Relaxed structures: R3m GeTe(11-20) on C2/c Li3TaO4(001)

4 cells of GeTe(11-20) on 3 of Li3TaO4(001), with [2-201] along [1-10]; the film is strained by +4.7% and −1.5% in the plane and −2.0% along its normal. The learned potential PET-MAD placed the film on the substrate, for up to three pairs of terminations. DFT then relaxed up to 6 Å on each side of the interface, with the rest of the substrate held and the rest of the film rigid, and the same atoms of each slab alone.

The interface (44 Ge, 90 Li, 120 O, 30 Ta and 44 Te atoms), relaxed in r2SCAN+rVV10:
328
Lattice="5.9714 0 0 -0.0593 17.914 0 0 0 56" pbc="T T F"
O 2.512 0.967 6.799
O 5.022 3.635 6.755
O 2.492 6.938 6.799
O 5.002 9.606 6.755
O 2.472 12.91 6.799
O 4.982 15.578 6.755
Li 0.892 2.075 6.96
Li 0.328 5.115 7.036
Li 3.65 5.215 7.006
Li 0.873 8.047 6.96
Li 0.308 11.086 7.036
Li 3.63 11.186 7.006
Li 0.853 14.018 6.96
Li 0.288 17.058 7.036
Li 3.611 17.158 7.006
O 5.27 0.812 7.164
Ta 3.943 2.138 7.228
O 2.321 3.66 7.242
O 5.251 6.783 7.164
Ta 3.923 8.109 7.228
O 2.301 9.632 7.242
O 5.231 12.755 7.164
Ta 3.903 14.08 7.228
O 2.281 15.603 7.242
Li 2.145 0.743 9.08
O 3.717 2.321 9.11
Ta 2.016 3.764 9.139
O 0.756 5.145 9.098
Li 2.125 6.714 9.08
O 3.697 8.293 9.11
Ta 1.996 9.735 9.139
O 0.736 11.117 9.098
Li 2.105 12.685 9.08
O 3.677 14.264 9.11
Ta 1.976 15.707 9.139
O 0.716 17.088 9.098
Li 5.519 0.715 9.18
O 0.841 2.291 9.234
Li 5.5 6.687 9.18
O 0.821 8.263 9.234
Li 5.48 12.658 9.18
O 0.801 14.234 9.234
Li 5.196 3.753 9.324
O 3.627 5.139 9.27
Li 5.176 9.725 9.324
O 3.607 11.11 9.27
Li 5.157 15.696 9.324
O 3.588 17.081 9.27
O 2.339 3.819 11.136
O 2.319 9.79 11.136
O 2.3 15.762 11.136
O 5.167 0.674 11.177
Li 0.757 1.998 11.223
Li 3.7 2.259 11.176
Ta 3.711 5.429 11.233
O 5.147 6.645 11.177
Li 0.737 7.97 11.223
Li 3.681 8.23 11.176
Ta 3.691 11.4 11.233
O 5.128 12.617 11.177
Li 0.717 13.941 11.223
Li 3.661 14.201 11.176
Ta 3.671 17.371 11.233
O 2.316 0.697 11.292
O 5.144 3.833 11.332
Li 0.726 5.319 11.341
O 2.296 6.668 11.292
O 5.124 9.804 11.332
Li 0.706 11.29 11.341
O 2.276 12.639 11.292
O 5.104 15.775 11.332
Li 0.686 17.262 11.341
O 0.669 2.297 13.239
Li 2.236 3.648 13.206
O 3.798 5.127 13.196
O 0.65 8.268 13.239
Li 2.216 9.62 13.206
O 3.778 11.098 13.196
O 0.63 14.239 13.239
Li 2.196 15.591 13.206
O 3.758 17.07 13.196
Li 2.231 1.005 13.294
O 3.792 2.3 13.342
Ta 5.217 3.532 13.286
Li 2.211 6.976 13.294
O 3.773 8.271 13.342
Ta 5.197 9.503 13.286
Li 2.191 12.948 13.294
O 3.753 14.242 13.342
Ta 5.177 15.474 13.286
Li 5.233 0.734 13.389
O 0.639 5.145 13.385
Li 5.213 6.706 13.389
O 0.619 11.116 13.385
Li 5.194 12.677 13.389
O 0.599 17.088 13.385
Li 3.733 5.22 15.248
Li 3.713 11.191 15.248
Li 3.693 17.163 15.248
O 2.183 0.684 15.295
Li 3.472 2.25 15.343
O 5.298 3.829 15.252
O 2.163 6.656 15.295
Li 3.452 8.221 15.343
O 5.278 9.8 15.252
O 2.143 12.627 15.295
Li 3.432 14.193 15.343
O 5.258 15.771 15.252
O 5.327 0.669 15.441
Li 0.829 2.236 15.431
O 2.175 3.807 15.398
Ta 0.935 5.227 15.351
O 5.307 6.641 15.441
Li 0.809 8.208 15.431
O 2.155 9.779 15.398
Ta 0.916 11.199 15.351
O 5.287 12.612 15.441
Li 0.789 14.179 15.431
O 2.135 15.75 15.398
Ta 0.896 17.17 15.351
Li 5.127 3.74 17.321
O 0.63 5.307 17.312
Li 5.108 9.711 17.321
O 0.61 11.278 17.312
Li 5.088 15.682 17.321
O 0.59 17.249 17.312
Ta 5.021 0.749 17.402
O 3.781 2.169 17.355
Li 2.484 3.726 17.409
Ta 5.001 6.72 17.402
O 3.761 8.14 17.355
Li 2.465 9.697 17.409
Ta 4.981 12.691 17.402
O 3.742 14.111 17.355
Li 2.445 15.669 17.409
Li 2.223 0.756 17.505
O 0.658 2.147 17.5
O 3.774 5.292 17.458
Li 2.204 6.727 17.505
O 0.638 8.119 17.5
O 3.754 11.263 17.458
Li 2.184 12.699 17.505
O 0.619 14.09 17.5
O 3.734 17.235 17.458
O 5.318 0.831 19.367
O 2.164 3.676 19.41
Li 0.723 5.242 19.363
O 5.298 6.802 19.367
O 2.144 9.648 19.41
Li 0.703 11.213 19.363
O 5.278 12.774 19.367
O 2.124 15.619 19.41
Li 0.683 17.184 19.363
Li 3.72 2.328 19.547
Ta 0.74 2.444 19.466
O 5.287 3.679 19.514
Li 3.725 4.971 19.459
Li 3.701 8.299 19.547
Ta 0.72 8.416 19.466
O 5.267 9.651 19.514
Li 3.705 10.942 19.459
Li 3.681 14.271 19.547
Ta 0.7 14.387 19.466
O 5.247 15.622 19.514
Li 3.686 16.914 19.459
O 2.158 0.849 19.556
O 2.139 6.82 19.556
O 2.119 12.792 19.556
Li 5.214 0.649 21.413
O 0.806 2.146 21.424
Li 5.215 6.639 21.425
O 0.802 8.112 21.428
Li 5.189 12.587 21.433
O 0.77 14.092 21.422
Ta 2.223 0.546 21.519
Li 5.234 3.972 21.519
O 3.64 5.282 21.468
Ta 2.218 6.54 21.528
Li 5.181 9.928 21.546
O 3.619 11.254 21.479
Ta 2.202 12.491 21.525
Li 5.184 15.874 21.505
O 3.592 17.222 21.46
O 3.607 2.146 21.648
Li 2.259 3.73 21.582
O 0.81 5.291 21.59
O 3.624 8.124 21.645
Li 2.239 9.686 21.621
O 0.779 11.262 21.586
O 3.576 14.11 21.631
Li 2.199 15.649 21.578
O 0.745 17.226 21.56
Li 0.716 2.245 23.422
Li 3.86 5.156 23.433
Li 3.822 17.103 23.404
O 2.269 0.834 23.471
O 5.158 3.634 23.487
O 2.322 6.811 23.492
O 5.155 9.607 23.537
O 2.262 12.821 23.48
Li 0.691 14.124 23.527
O 5.115 15.598 23.479
Ta 3.94 2.219 23.63
Ta 3.955 8.161 23.645
Li 0.779 8.253 23.596
Li 0.462 11.203 23.605
O 5.133 12.742 23.644
Ta 3.918 14.158 23.612
Li 0.443 17.137 23.588
O 5.144 0.764 23.662
Li 0.513 5.261 23.653
O 5.161 6.732 23.69
O 2.313 9.638 23.71
Li 3.801 11.156 23.686
O 2.327 15.693 23.738
O 2.377 3.677 23.773
Li 1.989 0.805 25.484
O 3.49 2.111 25.52
O 3.538 14.219 25.52
O 1.051 5.281 25.578
Li 2.107 6.914 25.564
O 3.627 8.247 25.558
Ta 2.128 9.837 25.624
O 0.795 11.148 25.607
Li 2.12 12.674 25.599
Ta 1.947 15.653 25.625
O 0.788 17.123 25.579
Li 5.532 0.667 25.689
Ta 1.897 3.644 25.682
O 0.627 2.318 25.793
O 0.883 8.361 25.778
Li 5.219 9.731 25.813
O 3.608 11.065 25.756
Li 5.182 12.374 25.795
O 0.738 14.276 25.765
Li 5.693 6.836 25.948
Li 4.95 15.346 26.342
O 3.219 16.535 26.844
Li 4.636 2.907 26.895
O 2.993 3.975 27.204
Ge 2.789 17.856 28.175
Te 5.556 5.453 28.61
Te 5.414 0.633 28.655
Ge 2.816 5.11 28.716
Te 5.413 9.753 28.745
Ge 2.781 9.686 28.805
Te 5.343 14.049 28.778
Ge 2.679 14.009 28.889
Te 2.383 16.266 30.534
Ge 5.373 2.635 30.566
Te 2.534 3.038 30.6
Ge 5.559 7.323 30.596
Ge 5.515 16.073 30.623
Te 2.471 7.718 30.66
Ge 5.519 11.661 30.697
Te 2.403 11.906 30.661
Te 5.413 0.731 32.715
Ge 2.598 4.853 32.694
Te 5.483 5.275 32.728
Ge 2.675 0.44 32.778
Ge 2.604 9.411 32.837
Te 5.447 9.709 32.808
Te 5.401 14.145 32.78
Ge 2.638 13.88 32.869
Ge 5.606 2.648 34.792
Te 2.465 2.957 34.792
Ge 5.591 7.126 34.792
Te 2.451 7.436 34.792
Ge 5.577 11.605 34.792
Te 2.436 11.914 34.792
Ge 5.562 16.083 34.792
Te 2.421 16.393 34.792
Ge 2.628 0.408 36.84
Te 5.458 0.718 36.839
Ge 2.613 4.887 36.84
Te 5.444 5.196 36.839
Ge 2.598 9.365 36.84
Te 5.429 9.675 36.839
Ge 2.583 13.844 36.84
Te 5.414 14.153 36.839
Ge 5.606 2.648 38.887
Te 2.465 2.957 38.886
Ge 5.591 7.126 38.887
Te 2.451 7.436 38.886
Ge 5.577 11.605 38.887
Te 2.436 11.914 38.886
Ge 5.562 16.083 38.887
Te 2.421 16.393 38.886
Ge 2.628 0.408 40.934
Te 5.458 0.718 40.933
Ge 2.613 4.887 40.934
Te 5.444 5.196 40.933
Ge 2.598 9.365 40.934
Te 5.429 9.675 40.933
Ge 2.583 13.844 40.934
Te 5.414 14.153 40.933
Ge 5.606 2.648 42.981
Te 2.465 2.957 42.98
Ge 5.591 7.126 42.981
Te 2.451 7.436 42.98
Ge 5.577 11.605 42.981
Te 2.436 11.914 42.98
Ge 5.562 16.083 42.981
Te 2.421 16.393 42.98
Ge 2.714 0.461 44.948
Ge 2.699 4.94 44.948
Ge 2.684 9.418 44.948
Ge 2.669 13.897 44.948
Te 5.451 0.762 45.04
Te 5.436 5.24 45.04
Te 5.422 9.719 45.04
Te 5.407 14.197 45.04
Te 2.447 3.042 47.166
Te 2.432 7.52 47.166
Te 2.417 11.999 47.166
Te 2.402 16.477 47.166
Ge 5.547 2.818 47.362
Ge 5.532 7.296 47.362
Ge 5.517 11.775 47.362
Ge 5.502 16.253 47.362
Ge 2.73 0.747 48.92
Ge 2.715 5.225 48.92
Ge 2.7 9.704 48.92
Ge 2.685 14.182 48.92
Te 5.403 0.758 49.219
Te 5.388 5.237 49.219
Te 5.373 9.715 49.219
Te 5.358 14.194 49.219

The slab of C2/c Li3TaO4(001) alone (90 Li, 120 O and 30 Ta atoms), relaxed in r2SCAN+rVV10:
240
Lattice="5.9714 0 0 -0.0593 17.914 0 0 0 33.6" pbc="T T F"
O 2.512 0.967 7.212
O 5.022 3.635 7.168
O 2.492 6.938 7.212
O 5.002 9.606 7.168
O 2.472 12.91 7.212
O 4.982 15.578 7.168
Li 0.892 2.075 7.373
Li 0.328 5.115 7.449
Li 3.65 5.215 7.42
Li 0.873 8.047 7.373
Li 0.308 11.086 7.449
Li 3.63 11.186 7.42
Li 0.853 14.018 7.373
Li 0.288 17.058 7.449
Li 3.611 17.158 7.42
O 5.27 0.812 7.577
Ta 3.943 2.138 7.642
O 5.251 6.783 7.577
Ta 3.923 8.109 7.642
O 5.231 12.755 7.577
Ta 3.903 14.08 7.642
O 2.321 3.66 7.655
O 2.301 9.632 7.655
O 2.281 15.603 7.655
Li 2.145 0.743 9.494
O 3.717 2.321 9.524
O 0.756 5.145 9.511
Li 2.125 6.714 9.494
O 3.697 8.293 9.524
O 0.736 11.117 9.511
Li 2.105 12.685 9.494
O 3.677 14.264 9.524
O 0.716 17.088 9.511
Li 5.519 0.715 9.593
O 0.841 2.291 9.647
Ta 2.016 3.764 9.552
Li 5.5 6.687 9.593
O 0.821 8.263 9.647
Ta 1.996 9.735 9.552
Li 5.48 12.658 9.593
O 0.801 14.234 9.647
Ta 1.976 15.707 9.552
Li 5.196 3.753 9.738
O 3.627 5.139 9.684
Li 5.176 9.725 9.738
O 3.607 11.11 9.684
Li 5.157 15.696 9.738
O 3.588 17.081 9.684
O 2.339 3.819 11.55
O 2.319 9.79 11.55
O 2.3 15.762 11.55
O 5.167 0.674 11.59
Li 0.757 1.998 11.636
Li 3.7 2.259 11.59
Ta 3.711 5.429 11.646
O 5.147 6.645 11.59
Li 0.737 7.97 11.636
Li 3.681 8.23 11.59
Ta 3.691 11.4 11.646
O 5.128 12.617 11.59
Li 0.717 13.941 11.636
Li 3.661 14.201 11.59
Ta 3.671 17.371 11.646
O 2.316 0.697 11.706
O 5.144 3.833 11.745
O 2.296 6.668 11.706
O 5.124 9.804 11.745
O 2.276 12.639 11.706
O 5.104 15.775 11.745
Li 0.726 5.319 11.755
Li 0.706 11.29 11.755
Li 0.686 17.262 11.755
Li 2.236 3.648 13.619
O 3.798 5.127 13.61
Li 2.216 9.62 13.619
O 3.778 11.098 13.61
Li 2.196 15.591 13.619
O 3.758 17.07 13.61
Li 2.231 1.005 13.707
O 0.669 2.297 13.653
Ta 5.217 3.532 13.7
Li 2.211 6.976 13.707
O 0.65 8.268 13.653
Ta 5.197 9.503 13.7
Li 2.191 12.948 13.707
O 0.63 14.239 13.653
Ta 5.177 15.474 13.7
Li 5.233 0.734 13.803
O 3.792 2.3 13.756
O 0.639 5.145 13.799
Li 5.213 6.706 13.803
O 3.773 8.271 13.756
O 0.619 11.116 13.799
Li 5.194 12.677 13.803
O 3.753 14.242 13.756
O 0.599 17.088 13.799
O 2.183 0.684 15.708
O 5.298 3.829 15.666
Li 3.733 5.22 15.661
O 2.163 6.656 15.708
O 5.278 9.8 15.666
Li 3.713 11.191 15.661
O 2.143 12.627 15.708
O 5.258 15.771 15.666
Li 3.693 17.163 15.661
Li 0.829 2.236 15.845
Li 3.472 2.25 15.757
O 2.175 3.807 15.812
Ta 0.935 5.227 15.764
Li 0.809 8.208 15.845
Li 3.452 8.221 15.757
O 2.155 9.779 15.812
Ta 0.916 11.199 15.764
Li 0.789 14.179 15.845
Li 3.432 14.193 15.757
O 2.135 15.75 15.812
Ta 0.896 17.17 15.764
O 5.327 0.669 15.854
O 5.307 6.641 15.854
O 5.287 12.612 15.854
Li 5.127 3.74 17.735
O 0.63 5.307 17.725
Li 5.108 9.711 17.735
O 0.61 11.278 17.725
Li 5.088 15.682 17.735
O 0.59 17.249 17.725
Ta 5.021 0.749 17.815
O 3.781 2.169 17.768
Li 2.484 3.726 17.823
Ta 5.001 6.72 17.815
O 3.761 8.14 17.768
Li 2.465 9.697 17.823
Ta 4.981 12.691 17.815
O 3.742 14.111 17.768
Li 2.445 15.669 17.823
Li 2.223 0.756 17.918
O 0.658 2.147 17.914
O 3.774 5.292 17.871
Li 2.204 6.727 17.918
O 0.638 8.119 17.914
O 3.754 11.263 17.871
Li 2.184 12.699 17.918
O 0.619 14.09 17.914
O 3.734 17.235 17.871
O 5.318 0.831 19.781
O 2.164 3.676 19.824
Li 0.723 5.242 19.777
O 5.298 6.802 19.781
O 2.144 9.648 19.824
Li 0.703 11.213 19.777
O 5.278 12.774 19.781
O 2.124 15.619 19.824
Li 0.683 17.184 19.777
Ta 0.74 2.444 19.88
O 5.287 3.679 19.927
Li 3.725 4.971 19.872
Ta 0.72 8.416 19.88
O 5.267 9.651 19.927
Li 3.705 10.942 19.872
Ta 0.7 14.387 19.88
O 5.247 15.622 19.927
Li 3.686 16.914 19.872
O 2.158 0.849 19.97
Li 3.72 2.328 19.96
O 2.139 6.82 19.97
Li 3.701 8.299 19.96
O 2.119 12.792 19.97
Li 3.681 14.271 19.96
Li 5.227 0.664 21.826
O 0.812 2.142 21.837
Li 5.207 6.636 21.826
O 0.792 8.114 21.837
Li 5.188 12.607 21.826
O 0.773 14.085 21.838
Ta 2.244 0.547 21.932
Li 5.191 3.972 21.944
O 3.64 5.279 21.886
Ta 2.224 6.519 21.933
Li 5.171 9.944 21.944
O 3.62 11.25 21.886
Ta 2.205 12.49 21.932
Li 5.151 15.915 21.944
O 3.6 17.222 21.886
O 3.621 2.157 22.043
Li 2.242 3.715 22
O 0.793 5.297 21.988
O 3.601 8.129 22.043
Li 2.222 9.686 22
O 0.773 11.268 21.988
O 3.581 14.1 22.043
Li 2.202 15.658 22
O 0.753 17.24 21.988
Li 0.757 2.227 23.846
Li 0.738 8.198 23.846
Li 0.718 14.169 23.846
O 2.329 0.835 23.9
O 5.113 3.679 23.941
O 2.309 6.806 23.9
O 5.093 9.651 23.941
O 2.289 12.778 23.9
O 5.073 15.622 23.941
Ta 3.939 2.206 24.041
Li 0.442 5.251 24.001
Ta 3.919 8.177 24.041
Li 0.422 11.222 24.001
Ta 3.899 14.149 24.041
Li 0.402 17.194 24.001
O 5.199 0.827 24.077
O 2.238 3.66 24.071
Li 3.797 5.226 24.061
O 5.179 6.799 24.077
O 2.218 9.631 24.071
Li 3.777 11.197 24.061
O 5.159 12.77 24.077
O 2.198 15.602 24.071
Li 3.757 17.168 24.061
O 3.628 2.313 25.938
O 3.608 8.284 25.938
O 3.588 14.256 25.938
Ta 2.019 3.829 25.954
O 0.688 5.152 26.017
Ta 1.999 9.801 25.954
O 0.668 11.123 26.017
Ta 1.979 15.772 25.954
O 0.648 17.094 26.017
Li 2.308 0.762 26.204
Li 5.628 0.851 26.151
Li 5.06 3.893 26.244
Li 2.288 6.733 26.204
Li 5.608 6.822 26.151
Li 5.04 9.865 26.244
Li 2.268 12.704 26.204
Li 5.588 12.794 26.151
Li 5.021 15.836 26.244
O 0.931 2.339 26.422
O 3.442 4.997 26.399
O 0.911 8.311 26.422
O 3.422 10.969 26.399
O 0.892 14.282 26.422
O 3.402 16.94 26.399

The strained slab of R3m GeTe(11-20) alone (44 Ge and 44 Te atoms), relaxed in r2SCAN+rVV10:
88
Lattice="5.9714 0 0 -0.0593 17.914 0 0 0 34.56" pbc="T T F"
Te 5.447 0.778 6.996
Te 5.434 5.257 6.996
Te 5.419 9.736 6.996
Te 5.404 14.214 6.996
Ge 2.811 0.785 7.272
Ge 2.797 5.264 7.272
Ge 2.782 9.743 7.272
Ge 2.768 14.22 7.271
Ge 5.588 2.835 8.854
Ge 5.575 7.314 8.853
Ge 5.56 11.792 8.854
Ge 5.545 16.27 8.854
Te 2.5 3.071 9.02
Te 2.487 7.55 9.02
Te 2.472 12.029 9.02
Te 2.457 16.506 9.02
Te 5.491 0.79 11.113
Te 5.476 5.269 11.113
Te 5.463 9.747 11.113
Te 5.448 14.226 11.113
Ge 2.757 0.483 11.237
Ge 2.742 4.962 11.237
Ge 2.728 9.441 11.237
Ge 2.714 13.92 11.238
Ge 5.651 2.663 13.187
Te 2.51 2.972 13.187
Ge 5.636 7.141 13.187
Te 2.495 7.451 13.187
Ge 5.621 11.62 13.187
Te 2.481 11.929 13.187
Ge 5.607 16.098 13.187
Te 2.466 16.408 13.187
Ge 2.673 0.423 15.234
Te 5.503 0.733 15.234
Ge 2.658 4.902 15.234
Te 5.489 5.211 15.234
Ge 2.643 9.38 15.234
Te 5.474 9.69 15.234
Ge 2.628 13.859 15.234
Te 5.459 14.168 15.234
Ge 5.651 2.663 17.281
Te 2.51 2.972 17.281
Ge 5.636 7.141 17.281
Te 2.495 7.451 17.281
Ge 5.621 11.62 17.281
Te 2.481 11.929 17.281
Ge 5.607 16.098 17.281
Te 2.466 16.408 17.281
Ge 2.673 0.423 19.328
Te 5.503 0.733 19.328
Ge 2.658 4.902 19.328
Te 5.489 5.211 19.328
Ge 2.643 9.38 19.328
Te 5.474 9.69 19.328
Ge 2.628 13.859 19.328
Te 5.459 14.168 19.328
Ge 5.651 2.663 21.375
Te 2.51 2.972 21.375
Ge 5.636 7.141 21.375
Te 2.495 7.451 21.375
Ge 5.621 11.62 21.375
Te 2.481 11.929 21.375
Ge 5.607 16.098 21.375
Te 2.466 16.408 21.375
Ge 2.759 0.476 23.342
Ge 2.744 4.955 23.342
Ge 2.729 9.434 23.342
Ge 2.714 13.912 23.342
Te 5.496 0.777 23.435
Te 5.481 5.255 23.435
Te 5.466 9.734 23.435
Te 5.452 14.212 23.435
Te 2.492 3.057 25.561
Te 2.477 7.535 25.561
Te 2.462 12.014 25.561
Te 2.447 16.492 25.561
Ge 5.591 2.833 25.756
Ge 5.577 7.311 25.756
Ge 5.562 11.79 25.756
Ge 5.547 16.268 25.756
Ge 2.774 0.762 27.314
Ge 2.76 5.24 27.314
Ge 2.745 9.719 27.314
Ge 2.73 14.197 27.314
Te 5.447 0.773 27.613
Te 5.433 5.252 27.613
Te 5.418 9.73 27.613
Te 5.403 14.209 27.613
